Relaxed point defects in ZnN6 (P21/c)

Each is one defect in a periodic cell, named by the atoms that it adds and removes. Nearby atoms may have rearranged, and its site needn't be the most stable one. Unless it was free, the lattice is the bulk crystal's, which may come from another functional.

Cr in place of one Zn atom (CrN96Zn15, atomic moments summing to 3.3 μB), loosely relaxed in r2SCAN+rVV10:
112
Lattice="-6.1083 0 6.7497 -7.6254 0 -6.8129 0 -16.0526 0" pbc="T T T"
N -7.325 -4.037 -6.163
Cr -7.832 -14.978 -5.584
N -7.316 -0.919 -5.527
N -7.227 -4.865 -5.377
N -5.873 -12.709 -5.031
N -9.057 -8.62 -4.611
N -5.613 -8.57 -4.632
N -7.158 -5.763 -4.551
N -6.923 -1.577 -4.59
N -5.794 -11.704 -4.47
N -9.285 -11.734 -4.332
Zn -8.874 -6.658 -4.119
Zn -5.455 -6.625 -4.03
N -6.558 -2.201 -3.693
N -10.078 -1.56 -3.689
N -7.798 -14.944 -3.511
N -4.353 -14.424 -3.192
Zn -5.616 -9.46 -2.831
Zn -9.056 -9.393 -2.74
N -7.388 -15.221 -2.465
N -8.733 -4.243 -2.416
N -10.845 -14.958 -2.266
N -7.338 -10.289 -2.307
N -3.896 -10.269 -2.3
N -10.786 -10.23 -2.287
N -3.98 -14.909 -2.219
N -5.47 -7.502 -2.208
N -8.841 -7.431 -2.249
N -5.116 -4.379 -2.149
N -7.27 -11.376 -1.764
N -8.603 -3.28 -1.81
N -10.717 -11.257 -1.631
N -3.814 -11.272 -1.609
N -5.061 -3.351 -1.648
N -6.987 -15.53 -1.378
N -10.369 -15.421 -1.251
N -7.179 -12.401 -1.254
N -11.844 -6.853 -1.328
N -11.922 -2.171 -1.262
N -3.588 -15.412 -1.189
N -5.012 -7.087 -1.167
N -1.578 -6.958 -1.217
N -8.427 -6.935 -1.224
N -8.498 -2.241 -1.172
N -1.614 -2.183 -1.163
N -5.031 -2.248 -1.12
N -10.618 -12.218 -1.013
N -3.708 -12.205 -0.951
Zn -10.208 -1.339 -0.746
Zn -3.332 -1.313 -0.732
Zn -6.768 -1.473 -0.635
N -11.417 -6.376 -0.372
N -8.038 -6.456 -0.254
N -4.58 -6.68 -0.181
N -1.153 -6.538 -0.235
N -12.589 -9.393 0.082
N -5.739 -9.743 0.245
N -9.137 -9.588 0.154
N -2.33 -9.547 0.224
Zn -6.968 -14.579 0.427
Zn -10.421 -14.646 0.627
Zn -3.52 -14.638 0.682
N -3.123 -3.863 0.855
N -10.028 -3.784 0.938
N -8.664 -13.806 1.038
N -12.094 -13.768 1.131
N -5.277 -13.805 1.07
N -8.734 -9.112 1.12
N -12.168 -8.992 1.073
N -6.58 -3.701 1.071
N -10.193 -0.57 1.124
N -6.79 -0.476 1.087
N -1.864 -13.705 1.186
N -5.334 -9.22 1.186
N -1.895 -9.094 1.188
N -3.299 -0.568 1.154
N -3.028 -4.799 1.512
N -9.934 -4.737 1.568
N -6.484 -4.709 1.611
N -8.578 -12.787 1.711
N -5.21 -12.82 1.794
N -1.787 -12.686 1.85
N -8.302 -8.619 2.139
N -9.75 -1.039 2.15
N -4.899 -8.677 2.178
N -9.856 -5.756 2.237
N -6.41 -5.778 2.192
N -2.962 -5.797 2.211
N -2.866 -1.079 2.165
N -6.345 -0.83 2.16
N -8.486 -11.839 2.349
N -5.098 -11.914 2.485
Zn -8.132 -6.652 2.626
Zn -4.692 -6.704 2.557
N -9.335 -1.482 3.127
N -5.931 -1.156 3.181
N -3.658 -14.513 3.58
N -7.05 -14.285 3.975
Zn -8.29 -9.382 4.013
Zn -4.87 -9.342 4.091
N -4.515 -4.034 4.107
N -7.879 -4.161 4.295
N -6.585 -10.23 4.506
N -8.143 -7.409 4.504
N -4.675 -7.362 4.484
N -4.393 -3.134 4.806
N -6.71 -14.807 4.941
N -7.786 -3.205 4.921
N -6.506 -11.154 5.306
N -6.339 -15.394 5.94
N -6.392 -12.005 6.063
Zn -6.012 -1.341 6.082

Cr in place of one Zn atom (CrN96Zn15, charge -2, atomic moments summing to 3.3 μB), loosely relaxed in r2SCAN+rVV10:
112
Lattice="-6.1083 0 6.7497 -7.6254 0 -6.8129 0 -16.0526 0" pbc="T T T"
N -7.335 -4.191 -6.3
N -7.363 -1.013 -5.827
Cr -7.706 -14.979 -5.466
N -7.229 -4.949 -5.45
N -5.819 -12.695 -5.025
N -6.994 -1.722 -4.943
N -9.067 -8.601 -4.578
N -5.583 -8.52 -4.594
N -7.155 -5.784 -4.556
N -5.726 -11.677 -4.48
N -9.312 -11.832 -4.242
Zn -8.874 -6.605 -4.017
Zn -5.457 -6.539 -3.898
N -6.658 -2.248 -3.945
N -10.137 -1.714 -3.796
N -7.517 -15.328 -3.595
N -4.233 -14.376 -3.198
Zn -5.592 -9.504 -2.858
Zn -9.028 -9.452 -2.761
N -7.422 -14.661 -2.52
N -8.809 -4.398 -2.408
N -10.891 -14.981 -2.251
N -7.311 -10.281 -2.292
N -3.878 -10.285 -2.28
N -10.774 -10.225 -2.255
N -3.908 -14.885 -2.22
N -8.823 -7.469 -2.208
N -5.436 -7.523 -2.163
Zn -6.873 -1.103 -2.191
N -5.329 -4.459 -2.098
N -11.985 -3.209 -1.987
N -8.66 -3.369 -1.91
N -5.21 -3.371 -1.73
N -10.709 -11.275 -1.634
N -3.798 -11.283 -1.579
N -7.023 -15.35 -1.459
N -7.23 -11.238 -1.53
N -8.477 -2.282 -1.399
N -5.167 -2.217 -1.363
N -11.784 -6.875 -1.285
N -11.868 -2.241 -1.262
N -10.454 -15.466 -1.232
N -3.55 -15.415 -1.19
N -8.398 -6.985 -1.182
N -1.557 -7.05 -1.208
N -1.699 -2.171 -1.17
N -4.972 -7.111 -1.124
N -10.612 -12.255 -1.049
N -3.689 -12.204 -0.908
N -7.119 -12.116 -0.807
Zn -10.128 -1.366 -0.803
Zn -3.487 -1.344 -0.789
N -11.335 -6.398 -0.34
N -1.124 -6.65 -0.222
N -8.001 -6.517 -0.21
N -4.534 -6.714 -0.138
N -12.587 -9.303 0.118
N -9.17 -9.57 0.165
Zn -6.961 -14.729 0.331
N -5.739 -9.635 0.256
N -2.395 -9.515 0.277
Zn -10.386 -14.685 0.644
Zn -3.52 -14.695 0.715
N -3.164 -3.96 0.766
N -9.936 -3.847 0.883
N -8.643 -13.824 1.073
N -5.277 -13.848 1.096
N -12.051 -13.747 1.142
N -8.746 -9.11 1.129
N -12.153 -8.924 1.113
N -10.159 -0.615 1.087
N -3.424 -0.639 1.122
N -5.348 -9.166 1.228
N -1.933 -9.073 1.233
N -1.838 -13.817 1.292
N -6.474 -3.652 1.257
N -3.047 -4.855 1.472
N -6.889 -0.371 1.462
N -9.881 -4.767 1.563
N -8.56 -12.778 1.686
N -6.437 -4.694 1.732
N -5.211 -12.837 1.769
N -1.794 -12.799 1.951
N -8.292 -8.631 2.145
N -2.955 -1.186 2.096
N -9.75 -1.101 2.116
N -4.928 -8.661 2.247
N -6.409 -5.808 2.246
N -2.963 -5.822 2.214
N -8.449 -11.788 2.262
N -9.84 -5.757 2.28
N -5.127 -11.886 2.411
N -6.393 -0.659 2.493
Zn -4.692 -6.679 2.645
Zn -8.125 -6.66 2.669
N -9.368 -1.569 3.096
N -5.873 -1.013 3.487
N -3.691 -14.517 3.599
Zn -8.261 -9.469 3.972
N -7.078 -13.922 4.13
Zn -4.868 -9.375 4.134
N -4.534 -4.121 4.145
N -7.911 -4.221 4.4
N -8.132 -7.485 4.512
N -4.637 -7.385 4.539
N -6.571 -10.258 4.581
N -6.7 -14.546 5.024
N -7.855 -3.222 4.968
N -6.513 -11.089 5.482
Zn -6.017 -1.145 5.608
N -6.3 -15.22 5.951
N -6.422 -11.844 6.335

Cr in place of one Zn atom (CrN96Zn15, charge -1, atomic moments summing to 2.6 μB), loosely relaxed in r2SCAN+rVV10:
112
Lattice="-6.1083 0 6.7497 -7.6254 0 -6.8129 0 -16.0526 0" pbc="T T T"
N -7.322 -4.057 -6.175
Cr -7.756 -14.977 -5.504
N -7.423 -0.983 -5.534
N -7.228 -4.88 -5.385
N -5.846 -12.695 -5.054
N -9.043 -8.599 -4.629
N -5.596 -8.557 -4.636
N -7.161 -5.776 -4.554
N -7.01 -1.633 -4.606
N -5.763 -11.688 -4.494
N -9.303 -11.734 -4.401
Zn -8.882 -6.633 -4.081
Zn -5.46 -6.606 -3.986
N -6.628 -2.233 -3.697
N -10.103 -1.621 -3.697
N -7.665 -14.955 -3.63
N -4.282 -14.384 -3.174
Zn -5.615 -9.505 -2.868
Zn -9.046 -9.44 -2.796
N -7.407 -14.673 -2.475
N -8.736 -4.299 -2.365
N -7.336 -10.288 -2.3
N -3.898 -10.271 -2.286
N -10.774 -10.237 -2.289
N -10.835 -14.984 -2.25
N -3.957 -14.887 -2.193
N -8.863 -7.462 -2.244
N -5.47 -7.522 -2.203
N -5.174 -4.4 -2.106
N -8.618 -3.312 -1.789
N -10.706 -11.279 -1.655
N -7.263 -11.264 -1.569
N -3.816 -11.266 -1.581
N -5.108 -3.348 -1.65
N -7.027 -15.34 -1.445
N -11.834 -6.848 -1.333
N -11.932 -2.175 -1.27
N -10.384 -15.442 -1.223
N -3.61 -15.41 -1.156
N -5.003 -7.115 -1.163
N -8.437 -6.989 -1.214
N -1.579 -6.954 -1.249
N -8.506 -2.263 -1.18
N -5.077 -2.23 -1.169
N -1.637 -2.179 -1.184
N -10.61 -12.25 -1.056
Zn -6.797 -1.187 -1.052
N -7.161 -12.165 -0.87
N -3.706 -12.185 -0.907
Zn -3.376 -1.32 -0.755
Zn -10.201 -1.348 -0.741
N -11.411 -6.353 -0.384
N -1.147 -6.52 -0.277
N -4.563 -6.719 -0.177
N -8.036 -6.535 -0.236
N -12.585 -9.358 0.076
N -9.154 -9.641 0.17
N -2.339 -9.495 0.203
Zn -6.941 -14.563 0.331
N -5.721 -9.728 0.251
Zn -10.379 -14.649 0.641
Zn -3.53 -14.674 0.736
N -3.133 -3.889 0.824
N -10.03 -3.779 0.971
N -6.563 -3.784 0.997
N -6.782 -0.501 0.959
N -8.639 -13.823 1.119
N -5.271 -13.81 1.15
N -12.061 -13.744 1.098
N -8.742 -9.157 1.128
N -12.157 -8.967 1.067
N -10.249 -0.581 1.137
N -3.294 -0.606 1.146
N -1.852 -13.756 1.196
N -5.314 -9.22 1.198
N -1.893 -9.058 1.167
N -3.034 -4.815 1.492
N -6.474 -4.769 1.574
N -9.935 -4.742 1.584
N -8.557 -12.812 1.794
N -1.792 -12.719 1.825
N -5.194 -12.836 1.88
N -6.361 -0.894 2.02
N -8.301 -8.653 2.138
N -4.875 -8.687 2.194
N -9.858 -5.774 2.236
N -6.409 -5.823 2.194
N -2.964 -5.807 2.202
N -2.879 -1.127 2.157
N -9.788 -1.044 2.157
N -8.444 -11.865 2.433
N -5.087 -11.932 2.58
Zn -8.137 -6.679 2.599
Zn -4.688 -6.708 2.564
N -5.964 -1.263 3.041
N -9.364 -1.485 3.131
N -3.632 -14.546 3.587
Zn -8.286 -9.413 4.009
N -7.033 -14.269 4.056
Zn -4.863 -9.364 4.103
N -4.514 -4.035 4.094
N -7.896 -4.13 4.234
N -6.581 -10.224 4.534
N -8.153 -7.424 4.485
N -4.659 -7.373 4.486
N -4.4 -3.136 4.797
N -7.806 -3.185 4.879
N -6.669 -14.813 5.001
N -6.508 -11.14 5.344
N -6.276 -15.402 5.991
N -6.402 -11.98 6.113
Zn -6.024 -1.337 6.063

Cr in place of one Zn atom (CrN96Zn15, charge +1, atomic moments summing to 2.6 μB), loosely relaxed in r2SCAN+rVV10:
112
Lattice="-6.1083 0 6.7497 -7.6254 0 -6.8129 0 -16.0526 0" pbc="T T T"
N -7.327 -3.972 -6.103
Cr -7.834 -15.012 -5.583
N -7.271 -0.849 -5.569
N -7.219 -4.84 -5.362
N -6.081 -12.865 -5.085
N -5.988 -11.853 -4.559
N -9.063 -8.633 -4.586
N -5.574 -8.589 -4.583
N -7.141 -5.775 -4.58
N -6.883 -1.478 -4.599
N -9.245 -11.781 -4.34
Zn -8.857 -6.669 -4.15
Zn -5.439 -6.629 -4.052
N -6.522 -2.081 -3.696
N -10.012 -1.49 -3.675
N -7.902 -14.92 -3.579
N -4.416 -14.484 -3.24
Zn -9.039 -9.354 -2.682
Zn -5.589 -9.381 -2.721
N -8.718 -4.146 -2.583
N -7.46 -15.15 -2.518
N -5.07 -4.308 -2.366
N -4.031 -14.953 -2.262
N -10.844 -14.939 -2.279
N -10.768 -10.251 -2.286
N -7.313 -10.272 -2.31
N -3.88 -10.298 -2.315
N -8.831 -7.382 -2.249
N -5.436 -7.431 -2.189
N -8.567 -3.267 -1.866
N -7.253 -11.332 -1.713
N -5.036 -3.369 -1.712
N -3.796 -11.301 -1.624
N -10.722 -11.249 -1.584
N -7.061 -15.419 -1.445
N -10.416 -15.439 -1.259
N -11.846 -6.858 -1.337
N -11.892 -2.194 -1.28
N -3.623 -15.44 -1.231
N -7.176 -12.334 -1.156
N -5.013 -6.967 -1.154
N -1.574 -6.982 -1.21
N -8.404 -6.854 -1.246
N -1.607 -2.185 -1.186
N -8.444 -2.299 -1.121
N -3.689 -12.241 -0.976
N -5.039 -2.352 -1.027
N -10.651 -12.184 -0.923
Zn -10.164 -1.353 -0.786
Zn -3.35 -1.34 -0.74
N -11.432 -6.375 -0.379
N -8.002 -6.338 -0.299
N -1.157 -6.554 -0.229
N -4.617 -6.51 -0.175
Zn -6.774 -2.029 -0.121
N -9.107 -9.54 0.121
N -12.545 -9.408 0.126
N -5.682 -9.678 0.182
N -2.306 -9.581 0.246
Zn -6.981 -14.641 0.392
Zn -10.437 -14.715 0.625
Zn -3.509 -14.605 0.605
N -10.027 -3.807 0.916
N -3.083 -3.8 0.917
N -8.688 -13.871 1.043
N -12.247 -13.948 1.084
N -5.284 -13.849 1.053
N -1.774 -13.718 1.119
N -5.296 -9.176 1.142
N -8.691 -9.094 1.094
N -12.129 -9.013 1.122
N -10.177 -0.627 1.109
N -6.752 -0.509 1.14
N -3.155 -0.516 1.125
N -1.885 -9.118 1.211
N -6.63 -3.576 1.317
N -9.913 -4.765 1.535
N -2.999 -4.759 1.541
N -8.611 -12.821 1.67
N -5.23 -12.839 1.747
N -6.505 -4.647 1.726
N -1.723 -12.716 1.821
N -8.243 -8.633 2.123
N -9.761 -1.102 2.143
N -4.884 -8.654 2.156
N -9.828 -5.792 2.189
N -2.943 -5.78 2.207
N -6.408 -5.748 2.199
N -2.772 -1.019 2.161
N -8.53 -11.844 2.263
N -6.298 -0.714 2.253
N -5.134 -11.909 2.408
Zn -8.134 -6.682 2.649
Zn -4.658 -6.696 2.56
N -9.375 -1.556 3.128
N -5.864 -0.902 3.299
N -3.614 -14.463 3.565
Zn -8.267 -9.414 3.999
N -7.099 -14.188 4.082
Zn -4.851 -9.351 4.065
N -4.518 -4.034 4.063
N -7.867 -4.217 4.355
N -6.557 -10.249 4.501
N -8.13 -7.441 4.509
N -4.665 -7.372 4.471
N -4.38 -3.146 4.775
N -7.777 -3.236 4.941
N -6.765 -14.748 5.024
N -6.466 -11.148 5.325
N -6.403 -15.396 5.995
Zn -5.987 -1.358 6.025
N -6.342 -11.977 6.105

Cr in place of one Zn atom (CrN96Zn15, charge +2, atomic moments summing to 1.8 μB), loosely relaxed in HSE06:
112
Lattice="-6.1083 0 6.7497 -7.6254 0 -6.8129 0 -16.0526 0" pbc="T T T"
N -7.333 -3.896 -5.977
Cr -7.699 -14.904 -5.658
N -7.442 -0.693 -5.497
N -7.232 -4.802 -5.296
N -5.994 -12.888 -5.063
N -9.042 -8.641 -4.553
N -5.541 -8.617 -4.558
N -7.16 -5.768 -4.568
N -5.868 -11.927 -4.489
N -7.061 -1.304 -4.501
N -9.332 -11.959 -4.4
Zn -8.883 -6.659 -4.137
Zn -5.454 -6.64 -4.064
N -7.741 -14.688 -3.685
N -10.076 -1.519 -3.722
N -6.694 -1.916 -3.629
N -4.374 -14.495 -3.263
Zn -5.547 -9.367 -2.667
N -7.346 -14.978 -2.62
Zn -9.007 -9.319 -2.627
N -8.749 -4.135 -2.59
N -5.173 -4.275 -2.49
N -10.79 -14.951 -2.348
N -3.994 -14.977 -2.301
N -10.72 -10.295 -2.286
N -7.284 -10.3 -2.322
N -3.847 -10.332 -2.282
N -8.843 -7.357 -2.22
N -5.438 -7.414 -2.183
N -8.604 -3.267 -1.876
N -5.131 -3.374 -1.802
N -7.228 -11.331 -1.69
N -6.993 -15.273 -1.559
N -10.678 -11.276 -1.58
N -3.757 -11.324 -1.593
N -10.377 -15.458 -1.336
N -3.589 -15.487 -1.289
N -11.866 -6.861 -1.313
N -11.955 -2.196 -1.257
N -1.58 -6.976 -1.197
N -5.027 -6.925 -1.162
N -8.414 -6.812 -1.236
N -1.66 -2.198 -1.205
N -7.152 -12.307 -1.11
N -5.124 -2.395 -1.075
N -8.479 -2.305 -1.131
N -3.64 -12.257 -0.952
N -10.615 -12.204 -0.922
Zn -10.21 -1.39 -0.792
Zn -3.433 -1.419 -0.752
N -11.48 -6.348 -0.372
N -8.013 -6.281 -0.31
N -4.644 -6.453 -0.198
N -1.168 -6.528 -0.235
Zn -6.824 -2.115 -0.071
N -9.061 -9.542 0.148
N -5.658 -9.684 0.209
N -12.491 -9.484 0.182
N -2.26 -9.62 0.302
Zn -6.932 -14.639 0.374
Zn -10.325 -14.693 0.501
Zn -3.542 -14.711 0.561
N -10.022 -3.81 0.927
N -3.116 -3.827 0.903
N -12.203 -13.901 0.982
N -8.635 -13.861 1.03
N -5.241 -13.852 1.037
N -1.698 -13.905 1.072
N -8.657 -9.104 1.12
N -10.286 -0.593 1.08
N -3.308 -0.599 1.111
N -6.786 -0.51 1.095
N -5.276 -9.185 1.16
N -12.086 -9.064 1.161
N -1.854 -9.144 1.255
N -6.632 -3.581 1.376
N -9.915 -4.765 1.535
N -3.03 -4.768 1.536
N -5.189 -12.852 1.734
N -8.578 -12.823 1.667
N -1.715 -12.903 1.796
N -6.517 -4.65 1.77
N -8.222 -8.646 2.146
N -9.859 -1.076 2.1
N -2.872 -1.075 2.129
N -4.869 -8.667 2.169
N -9.84 -5.785 2.185
N -2.971 -5.77 2.215
N -6.424 -5.746 2.224
N -6.353 -0.687 2.214
N -8.514 -11.864 2.268
N -5.105 -11.933 2.392
Zn -4.666 -6.706 2.6
Zn -8.163 -6.691 2.678
N -9.472 -1.54 3.066
N -5.939 -0.856 3.26
N -3.55 -14.473 3.505
Zn -8.233 -9.418 4.028
N -7.008 -14.126 4.131
Zn -4.813 -9.368 4.079
N -4.537 -4.051 4.122
N -7.894 -4.234 4.372
N -6.519 -10.288 4.536
N -8.133 -7.451 4.537
N -4.66 -7.397 4.503
N -4.425 -3.16 4.815
N -7.813 -3.254 4.937
N -6.661 -14.693 5.046
N -6.441 -11.158 5.375
N -6.276 -15.361 5.996
Zn -6.054 -1.366 5.983
N -6.338 -11.969 6.166

Cr in place of one Zn atom (CrN96Zn15, charge +1, atomic moments summing to 2.6 μB), relaxed in HSE06:
112
Lattice="-6.1083 0 6.7497 -7.6254 0 -6.8129 0 -16.0526 0" pbc="T T T"
N -7.322 -3.981 -6.105
Cr -7.851 -14.979 -5.587
N -7.279 -0.822 -5.56
N -7.224 -4.84 -5.368
N -6.094 -12.889 -5.077
N -6 -11.885 -4.559
N -9.048 -8.626 -4.594
N -5.561 -8.598 -4.588
N -7.152 -5.764 -4.584
N -6.888 -1.455 -4.602
N -9.25 -11.784 -4.35
Zn -8.872 -6.657 -4.146
Zn -5.449 -6.633 -4.063
N -6.524 -2.054 -3.711
N -10.03 -1.507 -3.691
N -7.92 -14.908 -3.58
N -4.411 -14.487 -3.217
Zn -9.024 -9.363 -2.698
Zn -5.577 -9.393 -2.726
N -8.727 -4.135 -2.587
N -7.477 -15.145 -2.528
N -5.072 -4.303 -2.361
N -4.027 -14.957 -2.252
N -10.851 -14.941 -2.265
N -10.75 -10.258 -2.283
N -7.301 -10.286 -2.308
N -3.869 -10.312 -2.314
N -8.838 -7.384 -2.246
N -5.442 -7.431 -2.196
N -8.577 -3.263 -1.878
N -7.25 -11.341 -1.716
N -5.039 -3.369 -1.718
N -3.794 -11.308 -1.626
N -10.71 -11.245 -1.579
N -7.066 -15.407 -1.471
N -10.415 -15.443 -1.258
N -11.858 -6.848 -1.336
N -8.415 -6.846 -1.257
N -11.899 -2.21 -1.279
N -3.617 -15.449 -1.231
N -7.183 -12.334 -1.165
N -5.02 -6.959 -1.173
N -1.583 -6.975 -1.217
N -1.608 -2.21 -1.191
N -8.455 -2.306 -1.132
N -3.694 -12.239 -0.983
N -5.042 -2.358 -1.038
N -10.648 -12.17 -0.92
Zn -10.177 -1.36 -0.779
Zn -3.347 -1.35 -0.741
N -11.449 -6.354 -0.394
N -8.02 -6.322 -0.323
N -4.625 -6.505 -0.205
N -1.168 -6.539 -0.25
Zn -6.78 -2.01 -0.139
N -9.091 -9.541 0.148
N -12.53 -9.427 0.146
N -5.664 -9.69 0.211
N -2.281 -9.583 0.258
Zn -6.977 -14.642 0.39
Zn -10.438 -14.704 0.621
Zn -3.503 -14.602 0.6
N -10.021 -3.805 0.921
N -3.093 -3.799 0.931
N -8.686 -13.858 1.044
N -12.262 -13.97 1.102
N -5.278 -13.841 1.052
N -1.768 -13.71 1.123
N -8.678 -9.095 1.111
N -12.116 -9.028 1.128
N -10.173 -0.619 1.11
N -6.759 -0.506 1.135
N -3.121 -0.518 1.118
N -5.282 -9.178 1.155
N -1.867 -9.117 1.212
N -6.625 -3.581 1.31
N -9.916 -4.756 1.534
N -3.013 -4.753 1.544
N -8.611 -12.818 1.674
N -5.228 -12.841 1.748
N -6.513 -4.641 1.725
N -1.721 -12.712 1.82
N -8.234 -8.629 2.131
N -9.744 -1.091 2.132
N -4.874 -8.646 2.156
N -9.839 -5.775 2.188
N -2.959 -5.77 2.202
N -6.423 -5.736 2.191
N -2.764 -1.03 2.151
N -6.299 -0.71 2.239
N -8.531 -11.852 2.264
N -5.138 -11.918 2.402
Zn -4.672 -6.684 2.578
Zn -8.15 -6.675 2.657
N -9.349 -1.54 3.103
N -5.866 -0.899 3.273
N -3.626 -14.463 3.594
Zn -8.251 -9.423 4.001
N -7.09 -14.202 4.123
Zn -4.834 -9.357 4.063
N -4.507 -4.031 4.066
N -7.861 -4.224 4.357
N -6.539 -10.263 4.511
N -8.138 -7.443 4.516
N -4.677 -7.371 4.484
N -4.377 -3.153 4.776
N -7.776 -3.252 4.938
N -6.765 -14.766 5.054
N -6.446 -11.153 5.334
N -6.414 -15.414 6.021
Zn -5.993 -1.377 6.049
N -6.324 -11.976 6.106

Cr in place of one Zn atom (CrN96Zn15, atomic moments summing to 3.4 μB), loosely relaxed in HSE06:
112
Lattice="-6.1083 0 6.7497 -7.6254 0 -6.8129 0 -16.0526 0" pbc="T T T"
N -7.335 -4.034 -6.162
Cr -7.852 -14.967 -5.592
N -7.323 -0.889 -5.526
N -7.242 -4.855 -5.384
N -5.877 -12.719 -5.032
N -9.05 -8.616 -4.619
N -5.606 -8.571 -4.637
N -7.174 -5.743 -4.557
N -6.932 -1.55 -4.602
N -5.8 -11.723 -4.477
N -9.269 -11.739 -4.342
Zn -8.888 -6.647 -4.116
Zn -5.468 -6.621 -4.038
N -6.568 -2.17 -3.716
N -10.075 -1.557 -3.704
N -7.806 -14.925 -3.496
N -4.354 -14.426 -3.172
Zn -5.604 -9.459 -2.833
Zn -9.034 -9.398 -2.749
N -7.403 -15.207 -2.46
N -8.734 -4.237 -2.413
N -10.847 -14.964 -2.253
N -7.322 -10.307 -2.312
N -3.888 -10.283 -2.302
N -10.768 -10.241 -2.285
N -3.982 -14.911 -2.21
N -5.473 -7.486 -2.211
N -8.85 -7.424 -2.245
N -5.122 -4.37 -2.139
N -7.256 -11.388 -1.776
N -8.607 -3.283 -1.813
N -10.701 -11.261 -1.632
N -3.813 -11.278 -1.612
N -5.074 -3.352 -1.642
N -6.997 -15.521 -1.387
N -7.172 -12.406 -1.273
N -11.854 -6.844 -1.333
N -11.918 -2.202 -1.267
N -10.367 -15.428 -1.249
N -3.588 -15.416 -1.19
N -5.018 -7.068 -1.178
N -1.587 -6.953 -1.226
N -8.437 -6.924 -1.23
N -8.506 -2.254 -1.172
N -1.622 -2.203 -1.168
N -5.05 -2.256 -1.117
N -10.604 -12.215 -1.022
N -3.712 -12.204 -0.962
Zn -10.22 -1.347 -0.734
Zn -3.341 -1.324 -0.733
Zn -6.788 -1.475 -0.627
N -11.435 -6.36 -0.39
N -1.167 -6.529 -0.255
N -8.051 -6.444 -0.271
N -4.589 -6.663 -0.202
N -12.578 -9.402 0.099
N -9.123 -9.592 0.172
N -2.314 -9.549 0.235
N -5.721 -9.746 0.262
Zn -6.953 -14.6 0.45
Zn -10.408 -14.638 0.624
Zn -3.511 -14.628 0.672
N -3.129 -3.863 0.867
N -10.031 -3.778 0.944
N -8.648 -13.791 1.047
N -12.088 -13.769 1.134
N -5.265 -13.792 1.078
N -8.723 -9.115 1.126
N -12.159 -8.998 1.078
N -6.583 -3.693 1.07
N -10.191 -0.569 1.132
N -6.788 -0.493 1.103
N -1.853 -13.694 1.189
N -5.323 -9.218 1.191
N -1.885 -9.095 1.188
N -3.291 -0.566 1.158
N -3.039 -4.791 1.518
N -9.939 -4.724 1.566
N -6.493 -4.692 1.608
N -8.566 -12.781 1.719
N -5.197 -12.82 1.806
N -1.771 -12.684 1.848
N -8.295 -8.617 2.136
N -9.744 -1.039 2.147
N -4.892 -8.669 2.173
N -6.427 -5.753 2.185
N -2.979 -5.782 2.214
N -9.867 -5.737 2.231
N -2.859 -1.076 2.16
N -6.341 -0.853 2.164
N -8.476 -11.84 2.349
N -5.088 -11.92 2.49
Zn -4.712 -6.688 2.569
Zn -8.149 -6.647 2.632
N -9.33 -1.482 3.113
N -5.926 -1.18 3.173
N -3.662 -14.523 3.605
N -7.054 -14.304 3.998
Zn -8.277 -9.398 4.009
Zn -4.861 -9.354 4.09
N -4.505 -4.044 4.103
N -7.885 -4.16 4.292
N -6.571 -10.256 4.51
N -8.15 -7.413 4.507
N -4.685 -7.36 4.491
N -4.384 -3.155 4.801
N -7.798 -3.214 4.915
N -6.718 -14.83 4.951
N -6.493 -11.171 5.308
N -6.349 -15.406 5.949
N -6.385 -12.017 6.058
Zn -6.005 -1.354 6.078
